Relaxed structures from a DFT study of a Ga dangling bond (backed by two As and one O) near the interface of Al2O3 on cation-terminated In0.5Ga0.5As(001)

They can include metastable forms and reference structures, such as a clean host or a free molecule. Learned potentials proposed many of the starting structures, and made any amorphous part.

A reaction's end (Al58As48Ga28H4In28O98), relaxed in r2SCAN:
264
Lattice="11.849 0 0 0 11.7451 0 0.4268 0.5867 31.418" pbc="T T T"
In 6.55 5.65 0.018
In 0.476 0.119 0.061
Ga 9.1 3.133 0.111
O 7.92 10.593 0.124
Ga 2.624 3.364 0.252
In 11.452 6.575 0.265
In 6.18 0.043 0.481
Ga 2.927 9.172 0.858
Ga 9.011 9.275 0.853
As 4.413 4.738 1.515
As 7.698 1.786 1.699
As 10.266 4.71 1.676
As 1.696 1.68 1.825
As 1.572 7.459 1.823
As 7.559 7.478 1.755
As 10.583 10.777 1.896
As 4.442 10.631 2.012
In 0.066 3.222 3.135
In 5.958 3.262 3.081
Ga 3.134 6.082 3.19
Ga 9.072 0.364 3.255
Ga 8.904 6.079 3.254
In 6.024 8.97 3.295
In 0.116 9.106 3.32
Ga 3.032 0.361 3.396
As 1.717 4.64 4.639
As 7.667 10.543 4.636
As 4.489 1.804 4.724
As 10.349 1.84 4.742
As 7.546 4.631 4.702
As 4.363 7.592 4.737
As 10.324 7.574 4.683
As 1.716 10.55 4.793
In 6.065 0.249 6.14
In 0.124 6.13 6.125
Ga 8.987 9.076 6.142
In 11.928 0.308 6.181
Ga 3.067 3.224 6.165
Ga 8.95 3.232 6.196
In 6.004 6.139 6.18
Ga 3.058 9.086 6.232
As 1.704 1.761 7.64
As 10.352 4.691 7.626
As 1.679 7.606 7.649
As 7.611 7.632 7.625
As 10.334 10.548 7.622
As 4.449 10.561 7.645
As 7.617 1.732 7.653
As 4.409 4.678 7.652
Ga 3.066 0.283 9.094
Ga 8.986 0.264 9.106
In 6.017 3.212 9.113
In 11.936 3.213 9.111
Ga 3.051 6.143 9.101
Ga 8.993 6.166 9.078
In 6.019 9.083 9.125
In 11.918 9.081 9.102
As 1.672 10.564 10.546
As 4.417 1.748 10.577
As 10.353 1.725 10.583
As 1.671 4.712 10.57
As 7.631 4.708 10.554
As 4.426 7.581 10.576
As 10.347 7.596 10.585
As 7.625 10.546 10.582
In 6.058 0.312 12.037
Ga 3.038 3.24 11.999
Ga 8.998 3.241 12.011
Ga 3.012 9.052 11.969
Ga 8.969 9.051 12.035
In 11.945 0.261 12.078
In 6.054 6.152 12.078
In 11.946 6.153 12.096
As 4.401 10.515 13.359
As 1.662 1.832 13.485
As 7.638 1.828 13.494
As 4.42 4.665 13.49
As 10.321 10.495 13.502
As 10.364 4.65 13.554
As 7.659 7.599 13.581
As 1.674 7.661 13.554
Ga 3.08 0.284 14.745
Ga 8.999 0.306 14.89
Ga 3.061 6.136 14.933
In 5.992 9.15 14.899
In 5.975 3.206 15.014
In 11.938 3.227 15.112
Ga 9.023 6.078 15.068
In 11.813 9.005 15.073
As 1.616 10.718 16.206
As 4.503 1.48 16.331
As 7.466 10.781 16.304
As 4.503 7.575 16.383
As 10.374 1.59 16.5
As 7.651 4.555 16.53
As 1.777 4.726 16.487
As 10.385 7.449 16.685
Ga 2.907 9.071 17.406
Ga 8.766 9.13 17.495
Ga 3.078 2.924 17.623
In 6.426 6.459 17.793
In 0.435 0.495 18.021
Ga 8.886 2.834 18.004
O 1.533 8.02 18.147
In 6.093 0.409 18.279
In 0.504 6.204 18.305
O 7.387 8.18 18.387
O 1.629 2.139 18.578
O 7.861 1.51 18.924
O 4.349 3.346 18.936
H 9.654 3.72 19.019
O 2.826 10.04 19.085
O 8.762 10.184 19.118
O 3.383 6.036 19.504
O 4.347 0.717 19.596
Al 1.368 9.003 19.584
O 5.742 10.267 19.668
O 0.747 4.64 19.761
Al 4.595 4.854 19.779
O 6.086 5.847 19.787
Al 7.237 9.316 19.756
O 11.517 9.352 19.829
O 11.682 11.778 19.954
Al 1.172 2.97 20.065
Al 10.21 10.66 20.123
Al 4.058 10.803 20.141
O 11.814 6.975 20.467
Al 4.397 2.261 20.57
Al 8.036 1.489 20.745
O 11.489 2.517 20.814
O 6.298 2.218 20.895
O 2.287 8.334 20.942
Al 3.122 6.827 20.99
O 9.6 0.507 21.111
O 2.623 2.943 21.081
Al 0.485 5.528 21.246
O 7.22 8.227 21.191
Al 11.03 8.357 21.332
O 4.777 4.04 21.368
Al 6.225 6.729 21.355
O 9.616 9.56 21.409
O 8.591 3.112 21.498
Al 11.451 0.862 21.63
O 3.221 10.63 21.796
Al 10.321 3.299 21.938
Al 6.735 3.704 21.905
O 7.369 11.937 21.915
O 2.151 5.674 21.989
O 4.576 6.942 21.979
O 4.329 1.213 22.169
O 10.986 4.922 22.23
O 1.278 0.934 22.383
Al 3.097 4.09 22.429
O 6.953 5.454 22.355
O 9.921 7.406 22.463
Al 8.521 8.569 22.491
O 0.364 9.065 22.517
Al 2.183 9.26 22.464
Al 6.01 1.1 22.606
Al 9.005 11.504 22.801
Al 2.901 12.115 22.815
O 10.889 11.455 23.027
O 11.038 2.326 23.243
O 6.544 2.709 23.356
Al 10.303 6.044 23.484
O 1.633 3.754 23.6
O 2.908 8.109 23.629
O 4.186 4.757 23.692
O 8.576 9.977 23.666
Al 1.069 2.067 23.788
Al 3.834 6.567 23.797
O 7.631 7.701 23.827
Al 11.832 10.236 23.813
O 8.858 1.179 23.943
Al 7.292 6.003 24.043
O 1.818 10.342 24.064
O 8.974 5.188 24.235
O 6.191 0.47 24.376
O 2.824 1.292 24.357
O 11.78 6.372 24.43
Al 7.353 1.787 24.599
Al 1.207 5.115 24.719
O 5.313 6.82 24.721
Al 10.337 1.679 24.891
Al 8.199 8.949 25.092
Al 2.428 8.989 25.093
O 12.117 1.452 25.229
Al 5.067 4.644 25.233
O 6.825 4.79 25.244
O 2.654 5.949 25.243
O 11.045 9.562 25.233
O 6.377 9.554 25.388
O 9.497 7.572 25.547
Al 8.561 4.145 25.703
Al 11.429 7.777 25.698
O 10.259 3.358 25.771
Al 3.715 1.46 25.882
Al 5.422 8.165 25.885
Al 6.099 11.233 25.855
O 4.659 3.02 25.961
O 7.851 2.525 26.067
O 1.27 8.321 26.209
O 3.754 8.76 26.213
O 9.769 0.499 26.265
O 1.056 4.308 26.3
O 4.593 11.806 26.547
O 8.612 9.704 26.693
Al 10.306 10.509 26.697
Al 0.761 1.049 26.839
O 4.557 5.361 26.891
Al 2.643 5.111 27.007
O 11.165 6.571 27.042
Al 9.401 6.653 27.048
O 2.416 1.492 27.124
Al 11.439 3.665 27.08
O 6.594 7.474 27.073
O 12.117 11.176 27.063
O 8.754 5.04 27.249
O 6.966 12.057 27.21
Al 8.481 1.278 27.363
Al 2.622 8.099 27.594
Al 4.882 3.666 27.724
O 11.564 2.068 27.863
O 1.941 6.453 27.976
Al 7.648 8.835 28.029
Al 5.622 6.334 28.118
O 3.127 3.812 28.189
O 10.838 9.45 28.211
Al 12.129 6.204 28.439
O 4.186 7.558 28.404
O 6.07 9.709 28.431
Al 5.436 12.104 28.365
O 4.939 2.101 28.483
O 8.819 2.663 28.539
O 6.297 4.619 28.457
O 8.883 7.46 28.461
Al 12.227 10.414 28.62
Al 8.043 4.224 28.72
O 11.759 4.495 28.676
O 1.979 9.528 28.687
Al 3.093 1.969 28.76
O 9.254 12.044 28.81
Al 10.571 1.411 29.225
O 3.726 11.913 29.152
Al 5.209 8.566 29.426
Al 10.009 8.468 29.46
O 8.45 9.493 29.519
O 6.205 7.115 29.74
O 11.451 7.178 29.673
O 11.764 11.772 29.721
Al 3.04 10.479 29.763
Al 8.096 11.152 29.786
O 6.535 12.009 29.846
O 1.719 2.148 29.911
Al 0.627 3.545 30.022
H 5.981 2.842 30.379
O 8.362 4.764 30.433
O 10.894 2.677 30.569
H 4.011 3.345 30.617
O 4.195 9.383 30.582
H 6.425 3.099 30.923
O 1.439 4.686 31.077
O 10.478 8.8 31.181
O 2.152 10.782 31.25

A reaction's end (Al58As48Ga28H4In28O98), relaxed in HSE06:
264
Lattice="11.849 0 0 0 11.7451 0 0.4268 0.5867 31.418" pbc="T T T"
In 0.482 0.078 0.063
Ga 9.093 3.108 0.099
In 5.594 0.604 0.185
O 7.931 10.661 0.217
In 11.386 6.673 0.286
Ga 2.58 3.351 0.641
Ga 8.976 9.328 0.839
Ga 2.955 9.193 0.86
As 4.472 4.717 1.541
As 7.618 1.696 1.551
As 10.288 4.703 1.644
As 1.57 7.473 1.806
As 7.574 7.45 1.758
As 1.613 1.561 1.94
As 4.509 10.671 1.928
As 10.614 10.749 1.915
In 6.042 3.195 3.065
Ga 9 0.326 3.16
In 11.856 3.214 3.186
Ga 8.917 6.045 3.249
Ga 3.099 6.073 3.184
In 6.025 8.993 3.221
In 0.133 9.086 3.346
Ga 3.09 0.249 3.419
As 1.702 4.62 4.639
As 7.653 10.52 4.617
As 4.503 1.786 4.703
As 10.276 1.79 4.71
As 7.548 4.614 4.704
As 4.375 7.596 4.686
As 10.327 7.554 4.681
As 1.712 10.522 4.83
In 6.062 0.231 6.127
In 0.115 6.113 6.13
In 5.993 6.136 6.148
Ga 8.98 9.061 6.129
In 11.899 0.3 6.158
Ga 3.074 3.196 6.152
Ga 8.938 3.208 6.199
Ga 3.064 9.046 6.235
As 1.688 1.742 7.619
As 4.414 4.667 7.632
As 10.352 4.665 7.624
As 7.599 7.612 7.611
As 4.457 10.537 7.636
As 10.331 10.533 7.614
As 7.604 1.708 7.654
As 1.676 7.577 7.652
Ga 8.983 0.244 9.105
Ga 3.058 0.261 9.076
In 6.01 3.199 9.102
In 11.938 3.195 9.107
Ga 3.053 6.118 9.101
Ga 8.986 6.147 9.068
In 6.021 9.064 9.119
In 11.917 9.068 9.091
As 7.621 4.689 10.548
As 1.666 10.547 10.541
As 4.412 1.731 10.562
As 10.357 1.708 10.578
As 1.666 4.691 10.57
As 4.431 7.565 10.572
As 10.348 7.581 10.573
As 7.619 10.528 10.581
In 6.051 0.299 12.026
Ga 3.037 3.218 11.998
Ga 8.995 3.224 12.006
Ga 3.012 9.037 11.967
Ga 8.969 9.034 12.031
In 11.947 0.247 12.073
In 6.053 6.136 12.074
In 11.944 6.143 12.085
As 4.402 10.505 13.359
As 1.659 1.812 13.489
As 7.629 1.809 13.489
As 4.422 4.649 13.486
As 10.365 4.641 13.542
As 10.325 10.482 13.497
As 1.669 7.645 13.55
As 7.654 7.583 13.578
Ga 3.082 12.015 14.759
Ga 8.995 0.289 14.887
Ga 3.062 6.119 14.931
In 5.993 9.139 14.892
In 5.975 3.194 15.008
In 11.937 3.222 15.097
Ga 9.025 6.066 15.064
In 11.817 8.999 15.065
As 1.61 10.705 16.22
As 4.513 1.476 16.34
As 7.465 10.76 16.307
As 4.51 7.563 16.376
As 10.373 1.595 16.485
As 7.643 4.548 16.526
As 1.772 4.709 16.488
As 10.397 7.438 16.675
Ga 2.911 9.053 17.412
Ga 8.767 9.105 17.496
Ga 3.08 2.913 17.64
In 6.421 6.447 17.801
In 0.423 0.507 18.007
Ga 8.875 2.823 18.002
O 1.54 8.004 18.159
In 6.102 0.393 18.279
In 0.51 6.193 18.304
O 7.387 8.161 18.388
O 1.629 2.128 18.591
O 7.856 1.497 18.927
O 4.346 3.341 18.953
H 9.646 3.712 19.018
O 2.849 10.017 19.089
O 8.773 10.156 19.114
O 3.392 6.028 19.524
O 4.369 0.707 19.6
Al 1.386 8.988 19.593
O 5.759 10.261 19.672
O 0.745 4.626 19.761
Al 4.596 4.843 19.8
O 6.084 5.836 19.79
Al 7.245 9.297 19.756
O 11.542 9.347 19.847
O 11.666 11.773 19.926
Al 1.181 2.962 20.079
Al 10.217 10.636 20.124
Al 4.072 10.795 20.144
O 11.819 6.961 20.461
Al 4.41 2.255 20.579
Al 8.047 1.482 20.748
O 11.499 2.502 20.831
O 6.31 2.217 20.902
Al 3.129 6.818 21.008
O 2.301 8.326 20.951
O 9.605 0.488 21.11
O 2.63 2.939 21.095
Al 0.492 5.518 21.243
O 7.226 8.209 21.191
Al 11.043 8.34 21.333
O 4.785 4.029 21.383
Al 6.23 6.714 21.36
O 9.623 9.524 21.396
O 8.608 3.099 21.497
Al 11.456 0.835 21.61
O 3.219 10.633 21.794
Al 6.751 3.692 21.91
O 7.386 11.945 21.925
Al 10.332 3.286 21.95
O 2.151 5.664 21.993
O 4.587 6.933 21.99
O 4.347 1.205 22.169
O 10.997 4.912 22.229
O 1.275 0.933 22.38
Al 3.101 4.089 22.442
O 6.972 5.441 22.352
O 9.934 7.388 22.47
Al 8.532 8.548 22.486
O 0.371 9.044 22.521
Al 2.186 9.259 22.466
Al 6.027 1.106 22.609
Al 9.017 11.5 22.806
Al 2.904 12.126 22.804
O 10.902 11.435 23.002
O 11.035 2.34 23.273
O 6.574 2.703 23.359
Al 10.322 6.027 23.487
O 1.637 3.752 23.614
O 2.905 8.1 23.625
O 4.188 4.766 23.7
O 8.584 9.96 23.651
Al 1.057 2.067 23.783
Al 3.835 6.569 23.808
O 7.637 7.683 23.825
Al 11.833 10.219 23.804
O 8.885 1.152 23.972
Al 7.336 5.98 24.035
O 1.812 10.329 24.057
O 8.996 5.173 24.243
O 2.826 1.293 24.346
O 6.211 0.472 24.365
O 11.781 6.355 24.453
Al 7.378 1.78 24.603
Al 1.217 5.107 24.737
O 5.288 6.815 24.762
Al 10.339 1.707 24.932
Al 8.198 8.943 25.086
Al 2.416 8.979 25.082
O 12.117 1.465 25.236
Al 5.068 4.692 25.25
O 6.833 4.805 25.249
O 11.049 9.56 25.231
O 2.66 5.941 25.26
O 6.38 9.549 25.379
O 9.497 7.575 25.561
Al 8.574 4.159 25.734
Al 11.421 7.768 25.707
O 10.279 3.382 25.824
Al 6.116 11.234 25.834
Al 3.729 1.476 25.864
Al 5.412 8.176 25.908
O 4.65 3.048 25.963
O 7.88 2.534 26.057
O 1.265 8.309 26.206
O 3.74 8.783 26.196
O 9.792 0.524 26.316
O 1.07 4.313 26.323
O 4.612 11.819 26.515
O 8.616 9.727 26.669
Al 10.312 10.519 26.685
Al 0.768 1.053 26.834
O 4.551 5.364 26.923
Al 2.646 5.107 27.025
O 12.132 11.178 27.045
O 2.426 1.482 27.104
Al 11.467 3.678 27.125
O 11.152 6.577 27.072
Al 9.386 6.69 27.077
O 6.592 7.502 27.094
O 6.982 12.069 27.174
O 8.732 5.083 27.267
Al 8.486 1.295 27.4
Al 2.624 8.105 27.577
Al 4.883 3.66 27.733
O 11.609 2.078 27.895
O 1.95 6.461 27.99
Al 7.642 8.918 28.025
Al 5.617 6.351 28.13
O 3.13 3.796 28.217
O 10.829 9.483 28.205
Al 5.454 12.07 28.317
O 4.199 7.601 28.364
O 6.039 9.763 28.396
O 4.938 2.081 28.464
O 8.792 2.707 28.527
O 6.28 4.628 28.483
Al 12.135 6.227 28.463
O 8.865 7.525 28.474
Al 0.393 10.414 28.595
Al 3.118 1.912 28.729
Al 8.022 4.249 28.723
O 11.834 4.503 28.724
O 1.976 9.524 28.675
O 9.239 12.107 28.887
O 3.743 11.876 29.115
Al 10.62 1.392 29.246
Al 5.214 8.599 29.397
Al 9.98 8.535 29.458
O 8.425 9.58 29.516
O 6.192 7.146 29.746
O 11.455 7.214 29.686
O 11.804 11.766 29.705
H 3.624 5.366 29.809
Al 3.043 10.462 29.75
O 6.514 12.046 29.816
Al 8.091 11.236 29.927
O 1.822 2.113 29.956
Al 0.718 3.507 30.04
H 4.13 5.71 30.239
O 8.341 4.769 30.44
O 10.947 2.668 30.57
O 4.191 9.371 30.57
O 1.577 4.579 31.131
O 10.441 8.83 31.175
O 2.171 10.779 31.239
H 4.766 2.495 31.39
In 7.02 6.265 31.405

A reaction's end (Al58As48Ga28H4In28O98), relaxed in HSE06:
264
Lattice="11.849 0 0 0 11.7451 0 0.4268 0.5867 31.418" pbc="T T T"
In 6.522 5.652 0.023
In 0.502 0.104 0.074
Ga 9.08 3.126 0.085
O 7.898 10.575 0.118
Ga 2.618 3.351 0.248
In 11.425 6.578 0.264
In 6.174 0.027 0.483
Ga 2.931 9.157 0.841
Ga 8.989 9.261 0.843
As 4.412 4.72 1.521
As 7.687 1.776 1.691
As 10.26 4.695 1.664
As 1.692 1.675 1.832
As 1.557 7.455 1.815
As 7.545 7.463 1.762
As 10.578 10.76 1.884
As 4.445 10.612 2.015
In 0.056 3.216 3.132
In 5.958 3.249 3.082
Ga 9.069 0.354 3.244
Ga 3.123 6.074 3.182
Ga 8.903 6.065 3.251
In 6.02 8.957 3.302
In 0.11 9.098 3.317
Ga 3.032 0.347 3.396
As 1.705 4.631 4.635
As 7.661 10.534 4.635
As 4.49 1.793 4.724
As 10.348 1.828 4.737
As 7.54 4.62 4.701
As 4.359 7.577 4.736
As 10.325 7.564 4.68
As 1.706 10.541 4.791
In 6.063 0.24 6.139
In 0.12 6.121 6.123
Ga 8.984 9.067 6.14
In 11.923 0.299 6.178
Ga 3.061 3.215 6.161
Ga 8.946 3.221 6.194
In 5.999 6.127 6.177
Ga 3.052 9.074 6.23
As 1.694 1.752 7.638
As 4.409 4.668 7.65
As 10.352 4.682 7.624
As 1.67 7.596 7.649
As 7.602 7.622 7.622
As 10.335 10.54 7.621
As 4.449 10.551 7.641
As 7.609 1.723 7.653
Ga 3.061 0.274 9.092
Ga 8.983 0.255 9.106
In 6.012 3.203 9.111
In 11.932 3.206 9.109
Ga 3.048 6.135 9.101
Ga 8.988 6.157 9.076
In 6.015 9.074 9.121
In 11.915 9.074 9.1
As 1.664 10.556 10.546
As 4.417 1.739 10.574
As 10.354 1.718 10.581
As 1.663 4.703 10.57
As 7.622 4.698 10.553
As 4.428 7.575 10.576
As 10.347 7.59 10.582
As 7.616 10.538 10.58
In 6.053 0.304 12.035
Ga 3.034 3.23 11.999
Ga 8.993 3.232 12.01
Ga 3.01 9.046 11.971
Ga 8.965 9.043 12.034
In 11.944 0.256 12.076
In 6.051 6.145 12.076
In 11.943 6.149 12.091
As 4.401 10.512 13.363
As 1.656 1.822 13.489
As 7.629 1.817 13.494
As 10.364 4.648 13.546
As 4.42 4.659 13.487
As 10.321 10.492 13.499
As 7.651 7.592 13.58
As 1.667 7.654 13.554
Ga 3.078 0.277 14.758
Ga 8.994 0.297 14.891
Ga 3.059 6.127 14.933
In 5.99 9.146 14.896
In 5.972 3.202 15.008
In 11.935 3.228 15.101
Ga 9.022 6.073 15.066
In 11.813 9.007 15.066
As 1.606 10.713 16.22
As 4.51 1.481 16.338
As 7.462 10.767 16.309
As 4.505 7.571 16.378
As 10.371 1.601 16.49
As 7.641 4.554 16.525
As 1.77 4.715 16.488
As 10.394 7.444 16.675
Ga 2.905 9.06 17.412
Ga 8.765 9.111 17.497
Ga 3.077 2.918 17.636
In 6.418 6.452 17.797
In 0.419 0.511 18.011
Ga 8.87 2.828 18.005
O 1.534 8.01 18.158
In 6.097 0.398 18.279
In 0.505 6.199 18.303
O 7.385 8.166 18.387
O 1.624 2.136 18.585
O 7.851 1.502 18.928
O 4.345 3.341 18.948
H 9.638 3.721 19.021
O 2.842 10.022 19.09
O 8.771 10.16 19.116
O 3.385 6.025 19.517
O 4.364 0.709 19.599
Al 1.379 8.992 19.593
O 5.754 10.264 19.669
O 0.737 4.634 19.761
Al 4.592 4.844 19.795
O 6.079 5.839 19.784
Al 7.241 9.302 19.753
O 11.536 9.353 19.848
O 11.664 11.78 19.931
Al 1.175 2.969 20.072
Al 10.214 10.645 20.125
Al 4.068 10.797 20.143
O 11.815 6.968 20.463
Al 4.404 2.255 20.578
Al 8.038 1.484 20.75
O 11.494 2.509 20.823
O 6.302 2.217 20.9
O 2.297 8.327 20.948
Al 3.121 6.817 20.999
O 9.599 0.494 21.109
O 2.626 2.941 21.087
Al 0.481 5.523 21.244
O 7.221 8.213 21.188
Al 11.04 8.349 21.335
O 4.779 4.03 21.378
Al 6.225 6.716 21.353
O 9.619 9.539 21.401
O 8.599 3.102 21.498
Al 11.453 0.848 21.617
O 3.221 10.63 21.793
Al 10.326 3.289 21.944
Al 6.741 3.694 21.909
O 7.376 11.942 21.923
O 2.145 5.666 21.99
O 4.579 6.931 21.98
O 4.337 1.203 22.171
O 10.986 4.915 22.231
O 1.278 0.931 22.381
Al 3.095 4.089 22.433
O 6.96 5.444 22.35
O 9.926 7.396 22.462
Al 8.525 8.555 22.485
O 0.372 9.049 22.522
Al 2.189 9.258 22.464
Al 6.017 1.098 22.612
Al 9.015 11.497 22.797
Al 2.902 12.116 22.813
O 10.9 11.439 23.004
O 11.039 2.328 23.254
O 6.559 2.699 23.355
Al 10.306 6.039 23.487
O 1.635 3.75 23.604
O 2.916 8.106 23.622
O 4.184 4.762 23.693
O 8.583 9.966 23.652
Al 1.062 2.065 23.782
Al 3.837 6.567 23.797
O 7.633 7.695 23.825
Al 11.839 10.227 23.804
O 8.88 1.159 23.948
Al 7.305 5.995 24.037
O 1.822 10.332 24.056
O 8.978 5.187 24.24
O 6.207 0.467 24.381
O 2.825 1.286 24.356
O 11.78 6.366 24.433
Al 7.375 1.775 24.588
Al 1.209 5.114 24.716
O 5.308 6.822 24.727
Al 10.337 1.692 24.909
Al 8.204 8.95 25.084
Al 2.43 8.979 25.082
O 12.116 1.463 25.231
Al 5.064 4.664 25.235
O 6.823 4.794 25.237
O 2.653 5.948 25.239
O 11.055 9.567 25.23
O 6.384 9.56 25.393
O 9.504 7.576 25.541
Al 8.559 4.151 25.713
Al 11.43 7.778 25.695
O 10.262 3.369 25.788
Al 3.719 1.474 25.88
Al 5.425 8.171 25.885
Al 6.114 11.241 25.868
O 7.866 2.525 26.043
O 4.647 3.04 25.962
O 1.274 8.321 26.202
O 3.754 8.766 26.202
O 9.776 0.512 26.286
O 1.054 4.318 26.3
O 4.612 11.833 26.55
O 8.623 9.711 26.677
Al 10.314 10.516 26.689
Al 0.766 1.058 26.834
O 4.547 5.374 26.89
Al 2.638 5.12 27.001
O 11.162 6.582 27.044
Al 9.399 6.666 27.044
O 2.419 1.497 27.12
Al 11.446 3.671 27.087
O 6.593 7.483 27.074
O 12.122 11.187 27.057
O 8.735 5.065 27.247
O 6.978 12.069 27.223
Al 8.486 1.308 27.378
Al 2.628 8.105 27.583
Al 4.867 3.684 27.721
O 11.575 2.073 27.869
O 1.943 6.464 27.971
Al 7.657 8.851 28.018
Al 5.614 6.349 28.115
O 3.116 3.824 28.186
O 10.85 9.462 28.202
Al 12.133 6.213 28.436
O 4.189 7.572 28.393
O 6.087 9.711 28.431
Al 5.441 12.139 28.364
O 4.931 2.124 28.485
O 8.745 2.697 28.523
O 6.271 4.643 28.46
O 8.885 7.478 28.454
Al 0.399 10.412 28.602
Al 8.011 4.253 28.718
O 11.765 4.504 28.676
O 1.996 9.539 28.672
Al 3.091 1.98 28.755
O 9.264 12.089 28.841
O 3.735 11.926 29.144
Al 10.635 1.373 29.24
Al 10.014 8.482 29.447
Al 5.217 8.573 29.414
O 8.471 9.523 29.49
O 6.192 7.118 29.747
O 11.467 7.193 29.67
Al 3.056 10.489 29.749
O 11.801 11.755 29.723
Al 8.093 11.173 29.776
O 6.531 12.025 29.849
O 1.716 2.144 29.908
Al 0.626 3.541 30.018
H 5.946 2.886 30.424
O 8.335 4.778 30.438
O 10.887 2.674 30.552
H 4.011 3.326 30.614
O 4.201 9.387 30.568
H 6.415 3.11 30.964
O 1.436 4.668 31.082
O 10.452 8.78 31.177
O 2.173 10.784 31.238
